Relaxed structures from a DFT study of B on As's site in GaAs (F-43m)

They can include metastable forms and reference structures, such as a clean host or a free molecule. Learned potentials proposed many of the starting structures, and made any amorphous part.

A periodic cell (As127BGa128), relaxed in r2SCAN:
256
Lattice="-11.3357 11.3357 11.3357 11.3357 -11.3357 11.3357 11.3357 11.3357 -11.3357" pbc="T T T"
Ga 11.336 8.504 -8.498
Ga 8.502 11.337 -8.498
As 12.753 7.085 -7.083
As 9.914 9.915 -7.083
As 7.084 12.754 -7.083
Ga 11.333 5.668 -5.666
Ga 8.492 8.493 -5.662
Ga 5.667 11.334 -5.666
As 12.752 4.254 -4.247
As 9.916 7.083 -4.249
As 7.082 9.917 -4.249
As 4.253 12.753 -4.247
Ga 11.331 2.835 -2.835
Ga 17.004 2.839 -2.835
Ga 8.495 5.663 -2.835
Ga 14.166 5.676 -2.827
Ga 5.662 8.496 -2.836
Ga 11.332 8.503 -2.827
Ga 2.833 11.332 -2.836
Ga 8.501 11.333 -2.827
Ga 5.674 14.167 -2.827
Ga 2.837 17.006 -2.836
As 12.751 1.418 -1.417
As 4.247 4.247 -1.424
As 9.916 4.251 -1.418
As 15.585 4.254 -1.415
As 7.081 7.082 -1.419
As 12.754 7.096 -1.406
As 4.249 9.917 -1.418
As 9.919 9.92 -1.413
As 1.417 12.752 -1.417
As 7.094 12.755 -1.406
As 4.253 15.587 -1.416
Ga 0.009 0.01 -0.004
Ga 11.333 -0.002 0
Ga 2.829 2.83 -0.006
Ga 8.495 2.832 -0.007
Ga 14.168 2.836 0
Ga 5.662 5.663 -0.005
Ga 11.333 5.671 -0.001
Ga 2.83 8.495 -0.008
Ga 8.499 8.5 -0.001
Ga 5.669 11.334 -0.001
Ga 11.325 11.326 0.036
Ga 2.835 14.169 0
As 1.417 -1.415 1.415
As 7.085 -1.419 1.418
As 12.751 -1.418 1.419
As 18.421 -1.416 1.415
As -1.416 1.419 1.415
As 4.25 1.417 1.415
As 9.914 1.417 1.414
As 15.591 1.419 1.412
As 1.416 4.25 1.415
As 7.083 4.251 1.415
As 12.751 4.254 1.418
As -1.42 7.086 1.418
As 4.25 7.084 1.414
As 9.92 7.089 1.416
As 1.416 9.915 1.414
As 7.087 9.921 1.415
As -1.419 12.752 1.418
As 4.252 12.753 1.418
As 1.418 15.592 1.412
As -1.417 18.423 1.415
Ga 2.837 0 2.836
Ga 8.503 -0.003 2.834
Ga 14.171 -0.003 2.832
Ga -0.001 2.838 2.836
Ga 5.668 2.833 2.832
Ga 11.334 2.832 2.831
Ga 17.003 2.836 2.835
Ga 2.832 5.669 2.832
Ga 8.503 5.67 2.83
Ga 14.165 5.676 2.838
Ga -0.004 8.504 2.834
Ga 5.668 8.504 2.83
Ga 11.332 8.527 2.824
Ga 2.831 11.335 2.83
Ga 8.524 11.333 2.824
Ga -0.004 14.172 2.832
Ga 5.674 14.166 2.838
Ga 2.835 17.004 2.835
As 4.255 4.256 4.249
As 9.92 4.253 4.25
As 7.102 7.104 4.248
As 12.755 7.104 4.248
As 4.252 9.921 4.25
As 7.103 12.756 4.248
As 4.253 -1.42 4.251
As 9.918 -1.42 4.251
As 15.584 -1.418 4.252
As 1.416 1.418 4.251
As 7.084 1.416 4.25
As 12.752 1.417 4.251
As -1.421 4.254 4.251
As 15.585 4.254 4.251
As 1.415 7.085 4.25
As -1.421 9.919 4.251
As 9.978 9.98 4.256
As 1.416 12.753 4.251
As -1.419 15.585 4.252
As 4.253 15.586 4.251
Ga 5.669 -5.666 5.67
Ga 2.834 -2.832 5.672
Ga 8.501 -2.841 5.671
Ga 14.162 -2.847 5.665
Ga -0.002 -0.001 5.674
Ga 5.667 -0.002 5.67
Ga 11.334 -0.006 5.669
Ga -2.833 2.835 5.671
Ga 2.836 2.837 5.671
Ga 8.503 2.831 5.667
Ga 14.172 2.832 5.668
Ga -5.667 5.671 5.67
Ga -0.003 5.668 5.67
Ga 5.675 5.676 5.667
Ga 11.345 5.673 5.658
Ga -2.841 8.502 5.67
Ga 2.829 8.504 5.667
Ga 8.534 8.536 5.654
Ga -0.007 11.335 5.669
Ga 5.671 11.346 5.658
Ga -2.847 14.163 5.665
Ga 2.831 14.173 5.669
As 7.086 -7.083 7.083
As 9.919 -4.255 7.084
As 15.58 -4.258 7.084
As 4.249 -4.25 7.087
As 1.416 -1.417 7.088
As 7.082 -1.419 7.086
As 12.751 -1.42 7.085
As -1.418 1.417 7.088
As 4.249 1.416 7.086
As 9.914 1.415 7.089
As 1.415 4.25 7.086
As -4.251 4.251 7.087
As 7.086 4.254 7.084
As 12.753 4.253 7.083
As -7.084 7.088 7.083
As -1.42 7.083 7.087
As 4.252 7.087 7.084
As 9.93 7.099 7.073
As -4.255 9.92 7.084
As 1.414 9.915 7.089
As 7.098 9.931 7.073
As -1.421 12.753 7.085
As 4.252 12.754 7.084
As -4.258 15.581 7.084
Ga 8.499 -5.666 8.504
Ga 14.153 -5.698 8.478
Ga 5.662 -2.832 8.508
Ga 11.332 -2.841 8.501
Ga 2.827 0.003 8.514
Ga 8.493 -0.005 8.51
Ga 0.002 2.827 8.514
Ga 5.662 2.829 8.51
Ga 11.336 2.831 8.5
Ga -2.833 5.663 8.508
Ga 2.828 5.663 8.51
Ga 8.504 5.67 8.498
Ga -5.667 8.5 8.504
Ga -0.006 8.493 8.511
Ga 5.669 8.506 8.499
Ga 11.349 8.536 8.469
Ga -2.841 11.333 8.502
Ga 2.829 11.337 8.501
Ga 8.533 11.35 8.47
Ga -5.698 14.154 8.479
As 9.919 -7.083 9.917
As 12.754 -4.262 9.909
As 7.081 -4.248 9.922
As 4.245 -1.415 9.925
As 9.916 -1.419 9.921
As 1.413 1.414 9.934
As 7.07 1.413 9.933
As -1.417 4.246 9.926
As 4.245 4.246 9.927
As 9.919 4.254 9.917
As -4.249 7.082 9.922
As 1.412 7.07 9.934
As 7.088 7.089 9.915
As 12.755 7.103 9.901
As -7.084 9.921 9.916
As -1.419 9.917 9.921
As 4.252 9.92 9.917
As 9.93 9.931 9.905
As -4.262 12.755 9.909
As 7.101 12.756 9.901
Ga 8.502 -8.497 11.335
Ga 5.662 -5.662 11.341
Ga 11.333 -5.666 11.334
Ga 8.495 -2.832 11.341
Ga 11.333 -0.002 11.335
Ga 8.493 2.829 11.34
Ga -5.664 5.663 11.341
Ga 5.659 5.66 11.344
Ga 11.336 5.676 11.328
Ga -8.498 8.504 11.335
Ga -2.833 8.495 11.341
Ga 2.828 8.493 11.341
Ga 8.504 8.506 11.334
Ga -5.667 11.334 11.334
Ga 5.675 11.337 11.328
Ga 2.818 -2.809 11.365
Ga 5.632 0.001 11.371
Ga -2.811 2.819 11.365
Ga 2.823 2.823 11.378
Ga 0 5.631 11.372
As 7.083 -7.082 12.753
As 4.247 -4.243 12.756
As 1.444 -1.371 12.793
As 7.078 -1.415 12.758
As -1.373 1.444 12.793
As 4.201 1.389 12.801
As -4.245 4.247 12.756
As 1.389 4.2 12.803
As 7.076 4.246 12.758
As -7.083 7.084 12.753
As -1.416 7.078 12.758
As 4.244 7.077 12.758
Ga 8.494 -5.66 14.172
Ga 5.637 -2.809 14.185
Ga 8.488 0.003 14.176
Ga 5.625 2.823 14.18
Ga -2.811 5.638 14.185
Ga 2.822 5.625 14.181
Ga 8.493 5.663 14.175
Ga -5.661 8.495 14.173
Ga 0.002 8.489 14.177
Ga 5.662 8.493 14.175
Ga 2.612 0.175 14.391
Ga 0.17 2.611 14.392
As 7.073 -4.24 15.585
As 4.21 -1.371 15.559
B 1.445 1.444 15.559
As 7.069 1.414 15.59
As -1.373 4.21 15.56
As 4.2 4.2 15.614
As -4.241 7.074 15.585
As 1.413 7.069 15.59
As 7.069 7.07 15.591
Ga 0.196 0.201 16.807
Ga 2.611 2.611 16.833
Ga 2.844 -2.809 17.006
Ga 5.631 -0.01 17.013
Ga -2.812 2.845 17.007
Ga -0.011 5.632 17.014
Ga 5.631 5.632 17.003
As 1.411 -1.356 18.36
As -1.358 1.412 18.361
As 4.21 1.444 18.376
As 1.443 4.21 18.376
Ga 2.844 -0.003 19.814
Ga -0.004 2.845 19.815
As 1.42 1.421 21.236

A periodic cell (As127BGa128, charge -2), relaxed in r2SCAN:
256
Lattice="-11.3357 11.3357 11.3357 11.3357 -11.3357 11.3357 11.3357 11.3357 -11.3357" pbc="T T T"
Ga 11.336 8.504 -8.506
As 12.752 7.085 -7.085
As 9.915 9.916 -7.084
As 7.084 12.753 -7.085
Ga 8.492 8.492 -5.672
Ga 11.333 11.334 -5.665
As 9.915 7.083 -4.25
As 7.082 9.916 -4.25
As 12.752 4.254 -4.248
As 4.253 12.753 -4.248
Ga 17.009 2.839 -2.834
Ga 8.49 5.659 -2.842
Ga 14.165 5.678 -2.824
Ga 5.659 8.49 -2.842
Ga 11.33 8.502 -2.827
Ga 8.502 11.331 -2.827
Ga 5.677 14.165 -2.824
Ga 2.839 17.01 -2.834
As 12.752 1.417 -1.417
As 4.244 4.245 -1.429
As 9.915 4.251 -1.419
As 15.586 4.254 -1.415
As 7.081 7.081 -1.42
As 12.754 7.099 -1.403
As 4.251 9.916 -1.419
As 9.921 9.922 -1.41
As 1.416 12.753 -1.417
As 7.098 12.755 -1.403
As 4.254 15.587 -1.415
Ga 11.336 -0.004 0.002
Ga 2.825 2.826 -0.017
Ga 8.492 2.83 -0.009
Ga 14.168 2.838 0.002
Ga 5.659 5.659 -0.011
Ga 11.33 5.674 0.001
Ga 2.829 8.492 -0.009
Ga 8.499 8.5 -0.002
Ga 5.674 11.331 0.001
Ga 11.329 11.33 0.04
Ga 2.838 14.168 0.002
As 4.249 1.417 1.412
As 9.915 1.417 1.414
As 15.589 1.417 1.414
As 1.416 4.249 1.412
As 7.082 4.251 1.414
As 12.752 4.257 1.419
As 4.251 7.083 1.414
As 9.921 7.091 1.42
As 1.417 9.916 1.414
As 7.091 9.922 1.42
As 4.256 12.752 1.419
As 1.416 15.59 1.414
Ga 2.835 -0.001 2.831
Ga 8.503 -0.004 2.835
Ga 14.171 -0.003 2.832
Ga 19.839 0.001 2.83
Ga -0.002 2.836 2.831
Ga 5.665 2.833 2.83
Ga 11.333 2.837 2.832
Ga 17.001 2.838 2.835
Ga 2.832 5.666 2.83
Ga 8.502 5.674 2.829
Ga 14.161 5.685 2.842
Ga -0.005 8.504 2.835
Ga 5.674 8.502 2.829
Ga 11.329 8.542 2.828
Ga 2.836 11.334 2.832
Ga 8.541 11.33 2.828
Ga -0.003 14.171 2.832
Ga 5.685 14.162 2.842
Ga 2.838 17.002 2.835
As 4.253 -1.42 4.251
As 9.92 -1.422 4.252
As 15.584 -1.422 4.251
As 1.416 1.417 4.251
As 7.084 1.417 4.251
As 12.752 1.417 4.251
As -1.42 4.254 4.251
As 4.253 4.254 4.251
As 9.92 4.257 4.251
As 15.584 4.257 4.252
As 1.416 7.085 4.251
As 7.098 7.099 4.253
As 12.752 7.109 4.251
As -1.423 9.921 4.252
As 4.256 9.921 4.251
As 9.97 9.971 4.277
As 1.416 12.753 4.251
As 7.109 12.753 4.251
As -1.423 15.585 4.251
As 4.256 15.585 4.252
Ga 8.539 8.539 5.646
Ga 5.674 -5.668 5.673
Ga 14.161 -2.851 5.66
Ga 2.832 -2.832 5.672
Ga 8.502 -2.84 5.673
Ga 5.665 0.001 5.672
Ga 11.333 -0.003 5.67
Ga 17.001 -0.004 5.667
Ga -2.833 2.833 5.672
Ga 2.835 2.836 5.671
Ga 8.503 2.838 5.667
Ga 14.171 2.837 5.67
Ga -5.669 5.674 5.673
Ga 0.001 5.666 5.672
Ga 5.677 5.678 5.664
Ga 11.343 5.685 5.66
Ga -2.841 8.502 5.673
Ga 2.838 8.504 5.667
Ga -0.003 11.334 5.67
Ga 5.685 11.344 5.66
Ga -2.852 14.162 5.66
Ga 2.836 14.171 5.67
Ga -0.005 17.002 5.667
As 9.921 -4.257 7.082
As 15.58 -4.263 7.079
As 4.251 -4.249 7.088
As 1.416 -1.415 7.091
As 7.082 -1.417 7.088
As 12.752 -1.422 7.083
As -1.416 1.417 7.091
As 4.249 1.418 7.091
As 9.915 1.417 7.088
As 1.417 4.249 7.09
As -4.249 4.251 7.088
As 7.086 4.254 7.085
As 12.753 4.257 7.083
As -1.418 7.083 7.088
As 4.254 7.087 7.085
As 9.924 7.098 7.079
As -4.258 9.922 7.082
As 1.416 9.916 7.088
As 7.097 9.925 7.079
As -1.423 12.752 7.083
As 4.256 12.753 7.083
As -4.264 15.581 7.079
Ga 8.499 -5.666 8.504
Ga 14.147 -5.705 8.465
Ga 5.659 -2.825 8.514
Ga 11.33 -2.84 8.502
Ga 2.825 0.008 8.519
Ga 8.492 0.005 8.512
Ga 14.168 -0.004 8.5
Ga 0.008 2.826 8.519
Ga 5.667 2.839 8.508
Ga 11.336 2.838 8.5
Ga -2.826 5.659 8.514
Ga 2.839 5.668 8.508
Ga 8.51 5.68 8.493
Ga -5.666 8.5 8.504
Ga 0.004 8.492 8.512
Ga 5.679 8.511 8.493
Ga 11.357 8.539 8.465
Ga -2.841 11.331 8.502
Ga 2.838 11.337 8.5
Ga 8.539 11.358 8.465
Ga -5.706 14.148 8.465
Ga -0.005 14.168 8.5
As 9.921 -7.087 9.913
As 12.754 -4.264 9.905
As 7.081 -4.247 9.923
As 4.244 -1.411 9.932
As 9.915 -1.417 9.921
As 1.416 1.417 9.943
As 7.071 1.415 9.932
As -1.411 4.245 9.932
As 4.248 4.248 9.925
As 9.918 4.254 9.917
As -4.248 7.081 9.923
As 1.415 7.071 9.932
As 7.088 7.089 9.915
As 12.75 7.099 9.905
As -7.088 9.922 9.913
As -1.418 9.916 9.921
As 4.254 9.919 9.917
As 9.924 9.925 9.906
As -4.265 12.755 9.905
As 7.098 12.751 9.905
Ga 8.502 -8.496 11.329
Ga 5.659 -5.656 11.345
Ga 11.33 -5.668 11.33
Ga 8.49 -2.825 11.345
Ga 11.331 0.001 11.338
Ga 8.495 2.839 11.336
Ga -5.657 5.659 11.345
Ga 5.669 5.67 11.334
Ga 11.339 5.678 11.326
Ga -8.497 8.502 11.33
Ga -2.826 8.49 11.345
Ga 2.839 8.496 11.336
Ga 8.51 8.511 11.324
Ga -5.669 11.331 11.33
Ga 5.677 11.34 11.326
Ga 2.811 -2.796 11.373
Ga 5.63 0.023 11.373
Ga -2.797 2.812 11.373
Ga 2.839 2.84 11.376
Ga 0.022 5.631 11.373
As 9.92 -9.918 12.747
As 9.918 7.087 12.75
As -9.919 9.921 12.747
As 7.086 9.919 12.75
As 7.082 -7.081 12.753
As 4.244 -4.238 12.759
As 9.915 -4.249 12.753
As 1.442 -1.365 12.805
As 7.071 -1.411 12.759
As -1.366 1.443 12.805
As 4.199 1.392 12.805
As 9.913 1.418 12.755
As -4.239 4.245 12.759
As 1.391 4.199 12.805
As 7.078 4.248 12.756
As -7.082 7.083 12.753
As -1.411 7.072 12.759
As 4.248 7.079 12.756
As -4.249 9.916 12.753
As 1.417 9.913 12.755
Ga 8.492 -5.658 14.174
Ga 5.63 -2.796 14.192
Ga 8.484 0.008 14.178
Ga 5.627 2.84 14.164
Ga -2.797 5.631 14.192
Ga 2.839 5.628 14.164
Ga 8.495 5.668 14.164
Ga -5.659 8.492 14.174
Ga 0.008 8.485 14.178
Ga 5.667 8.496 14.165
Ga 2.617 0.216 14.386
Ga 0.216 2.618 14.386
As 7.071 -4.237 15.585
As 4.199 -1.365 15.561
B 1.416 1.417 15.587
As 7.06 1.417 15.587
As -1.366 4.199 15.561
As 4.199 4.199 15.612
As -4.238 7.071 15.585
As 1.416 7.061 15.587
As 7.071 7.071 15.589
Ga 0.216 0.216 16.788
Ga 2.617 2.618 16.788
Ga 2.839 -2.794 17.01
Ga 5.627 -0.006 17.01
Ga -2.794 2.84 17.01
Ga -0.006 5.628 17.01
Ga 5.63 5.631 16.982
As 4.248 -4.244 18.418
As 1.391 -1.365 18.369
As -1.366 1.392 18.369
As 4.199 1.443 18.369
As -4.245 4.248 18.418
As 1.442 4.199 18.369
Ga 2.839 -0.006 19.798
Ga -0.006 2.84 19.798
As 1.416 1.417 21.23
Ga 0.008 0.008 22.654
